Relaxed structures: R-3m CsICl2(01-12) on I41/amd BaCu2O2(112)

3 cells of CsICl2(01-12) on 2 of BaCu2O2(112), with [2-1-10] along [11-1]; the film is strained by +3.1% and −1.4% in the plane and −0.4% along its normal. The learned potential PET-MAD placed the film on the substrate, for up to three pairs of terminations. DFT then relaxed up to 6 Å on each side of the interface, with the rest of the substrate held and the rest of the film rigid, and the same atoms of each slab alone.

The interface (24 Ba, 30 Cl, 15 Cs, 48 Cu, 15 I and 48 O atoms), relaxed in r2SCAN+rVV10:
180
Lattice="6.4295 0 0 0 16.1014 0 0 0 53.76" pbc="T T F"
Cu 0.6 4.772 7.146
Cu 0.6 12.823 7.146
O 2.097 3.774 7.205
O 2.097 11.825 7.205
O 5.758 6.007 7.287
O 5.758 14.058 7.287
Ba 3.591 5.542 8.304
Ba 3.591 13.593 8.304
Cu 1.831 2.728 8.622
Ba 0.251 7.869 8.573
Cu 1.831 10.779 8.622
Ba 0.251 15.92 8.573
Cu 6.06 3.548 8.875
Cu 6.06 11.598 8.875
Cu 3.141 0.823 10.207
O 1.629 1.827 10.191
O 4.842 3.99 10.216
O 4.72 7.975 10.182
Cu 3.141 8.874 10.207
O 1.629 9.878 10.191
O 4.842 12.041 10.216
O 4.72 16.026 10.182
O 1.451 6.064 10.261
O 1.451 14.114 10.261
Cu 6.22 5.235 10.592
Cu 6.22 13.285 10.592
Ba 5.963 1.958 11.738
Ba 2.744 4.033 11.706
Cu 4.451 6.958 11.689
Cu 1.253 7.082 11.748
Ba 5.963 10.009 11.738
Ba 2.744 12.083 11.706
Cu 4.451 15.009 11.689
Cu 1.253 15.133 11.748
O 0.904 0 13.249
O 4.119 6.038 13.249
O 0.904 8.051 13.249
O 4.119 14.089 13.249
Cu 2.431 1.006 13.314
Cu 5.646 5.032 13.314
Cu 2.431 9.057 13.314
Cu 5.646 13.082 13.314
O 3.958 2.013 13.379
O 0.743 4.025 13.379
O 3.958 10.063 13.379
O 0.743 12.076 13.379
Ba 5.298 0 14.883
Cu 0.476 3.019 14.883
Cu 3.691 3.019 14.883
Ba 2.084 6.038 14.883
Ba 5.298 8.051 14.883
Cu 0.476 11.07 14.883
Cu 3.691 11.07 14.883
Ba 2.084 14.089 14.883
O 0.21 2.013 16.388
O 3.425 4.025 16.388
O 0.21 10.063 16.388
O 3.425 12.076 16.388
O 3.263 0 16.517
Cu 1.737 1.006 16.453
Cu 4.951 5.032 16.453
O 0.048 6.038 16.517
O 3.263 8.051 16.517
Cu 1.737 9.057 16.453
Cu 4.951 13.082 16.453
O 0.048 14.089 16.517
Ba 4.604 2.013 18.022
Ba 1.389 4.025 18.022
Cu 2.997 7.044 18.022
Cu 6.211 7.044 18.022
Ba 4.604 10.063 18.022
Ba 1.389 12.076 18.022
Cu 2.997 15.095 18.022
Cu 6.211 15.095 18.022
O 5.945 0 19.526
O 2.73 6.038 19.526
O 5.945 8.051 19.526
O 2.73 14.089 19.526
Cu 1.042 1.006 19.591
Cu 4.257 5.032 19.591
Cu 1.042 9.057 19.591
Cu 4.257 13.082 19.591
O 2.569 2.013 19.656
O 5.783 4.025 19.656
O 2.569 10.063 19.656
O 5.783 12.076 19.656
Cu 2.265 3.019 21.144
Ba 0.689 6.075 21.131
Ba 3.923 8.089 21.149
Ba 3.94 0.024 21.241
Cu 5.505 3.053 21.16
Cu 2.236 11.015 21.18
Cu 5.541 11.053 21.155
Ba 0.735 14.078 21.218
O 5.24 2.068 22.645
O 2.021 4.117 22.579
Cu 3.616 5.037 22.578
O 5.263 9.942 22.555
O 1.993 12.049 22.646
Cu 3.637 12.862 22.597
O 1.836 16.003 22.717
Cu 0.416 1.092 22.765
O 5.16 5.981 22.84
O 1.917 7.903 22.799
O 5.183 13.797 22.823
Cu 0.464 9.097 22.859
Cu 4.502 14.887 24.117
Cu 2.248 6.715 24.155
Ba 0.008 4.035 24.304
Cu 4.817 6.948 24.35
Ba 3.227 2.352 24.416
Ba 3.307 9.877 24.407
Ba 0.266 12.286 24.61
Cu 1.819 15.725 24.616
O 0.871 1.607 24.715
O 0.789 9.718 24.688
O 3.98 0.094 25.215
Cu 5.787 0.625 25.22
Cu 6.044 8.807 25.682
Cl 3.693 12.515 25.684
Cl 2.402 5.288 25.787
O 4.468 7.921 25.807
I 0.888 14.912 26.828
Cl 5.231 2.737 26.858
I 6.417 10.237 27.72
I 5.847 4.821 28.428
Cs 3.104 7.488 28.546
Cs 2.593 1.783 28.973
Cs 3.263 12.701 29
Cl 6.303 6.78 29.929
Cl 6.387 11.996 30.2
Cl 5.959 1.353 30.29
Cl 2.886 4.689 30.856
Cl 2.981 9.92 30.967
Cl 2.87 15.276 31.033
I 2.915 1.155 32.638
Cs 6.128 3.837 32.636
I 2.915 6.522 32.638
Cs 6.128 9.204 32.636
I 2.915 11.889 32.638
Cs 6.128 14.571 32.636
Cl 2.9 3.057 34.332
Cl 2.9 8.424 34.332
Cl 2.9 13.791 34.332
Cl 6.141 1.093 34.97
Cl 6.141 6.46 34.97
Cl 6.141 11.827 34.97
Cs 2.914 0.315 36.67
I 6.129 3 36.672
Cs 2.914 5.682 36.67
I 6.129 8.367 36.672
Cs 2.914 11.049 36.67
I 6.129 13.734 36.672
Cl 6.114 4.902 38.366
Cl 6.114 10.269 38.366
Cl 6.114 15.636 38.366
Cl 2.926 2.938 39.004
Cl 2.926 8.305 39.004
Cl 2.926 13.672 39.004
Cs 6.128 2.16 40.704
I 2.915 4.845 40.706
Cs 6.128 7.527 40.704
I 2.915 10.212 40.706
Cs 6.128 12.894 40.704
I 2.915 15.579 40.706
Cl 2.909 1.374 42.416
Cl 2.909 6.742 42.416
Cl 2.909 12.109 42.416
Cl 6.127 4.817 43.076
Cl 6.127 10.184 43.076
Cl 6.127 15.551 43.076
Cs 2.915 4.02 44.68
Cs 2.915 9.387 44.68
Cs 2.915 14.754 44.68
I 6.131 1.354 44.846
I 6.131 6.721 44.846
I 6.131 12.088 44.846
Cl 6.129 3.236 46.518
Cl 6.129 8.603 46.518
Cl 6.129 13.97 46.518

The strained slab of R-3m CsICl2(01-12) alone (30 Cl, 15 Cs and 15 I atoms), relaxed in r2SCAN+rVV10:
60
Lattice="6.4295 0 0 0 16.1014 0 0 0 33.6" pbc="T T F"
Cl 6.132 2.742 7.003
Cl 6.151 8.108 7.005
Cl 6.139 13.477 7.002
I 6.137 4.623 8.654
I 6.144 9.991 8.653
I 6.139 15.358 8.652
Cs 2.927 1.944 8.807
Cs 2.931 7.304 8.803
Cs 2.929 12.681 8.803
Cl 6.138 1.183 10.426
Cl 6.141 6.549 10.426
Cl 6.137 11.917 10.424
Cl 2.928 4.598 11.065
Cl 2.928 9.966 11.064
Cl 2.927 15.333 11.064
I 2.922 1.143 12.768
Cs 6.136 3.824 12.766
I 2.922 6.51 12.768
Cs 6.136 9.191 12.766
I 2.922 11.877 12.768
Cs 6.136 14.558 12.766
Cl 2.907 3.045 14.462
Cl 2.907 8.412 14.462
Cl 2.907 13.779 14.462
Cl 6.148 1.081 15.1
Cl 6.148 6.448 15.1
Cl 6.148 11.815 15.1
Cs 2.921 0.302 16.8
I 6.137 2.988 16.802
Cs 2.921 5.669 16.8
I 6.137 8.355 16.802
Cs 2.921 11.036 16.8
I 6.137 13.722 16.802
Cl 6.122 4.89 18.496
Cl 6.122 10.257 18.496
Cl 6.122 15.624 18.496
Cl 2.933 2.926 19.134
Cl 2.933 8.293 19.134
Cl 2.933 13.66 19.134
Cs 6.136 2.147 20.834
I 2.922 4.833 20.837
Cs 6.136 7.514 20.834
I 2.922 10.2 20.837
Cs 6.136 12.882 20.834
I 2.922 15.567 20.837
Cl 2.917 1.362 22.546
Cl 2.917 6.729 22.546
Cl 2.917 12.096 22.546
Cl 6.134 4.804 23.206
Cl 6.134 10.171 23.206
Cl 6.134 15.539 23.206
Cs 2.923 4.008 24.811
Cs 2.923 9.375 24.811
Cs 2.923 14.742 24.811
I 6.139 1.341 24.976
I 6.139 6.708 24.976
I 6.139 12.076 24.976
Cl 6.136 3.224 26.648
Cl 6.136 8.591 26.648
Cl 6.136 13.958 26.648
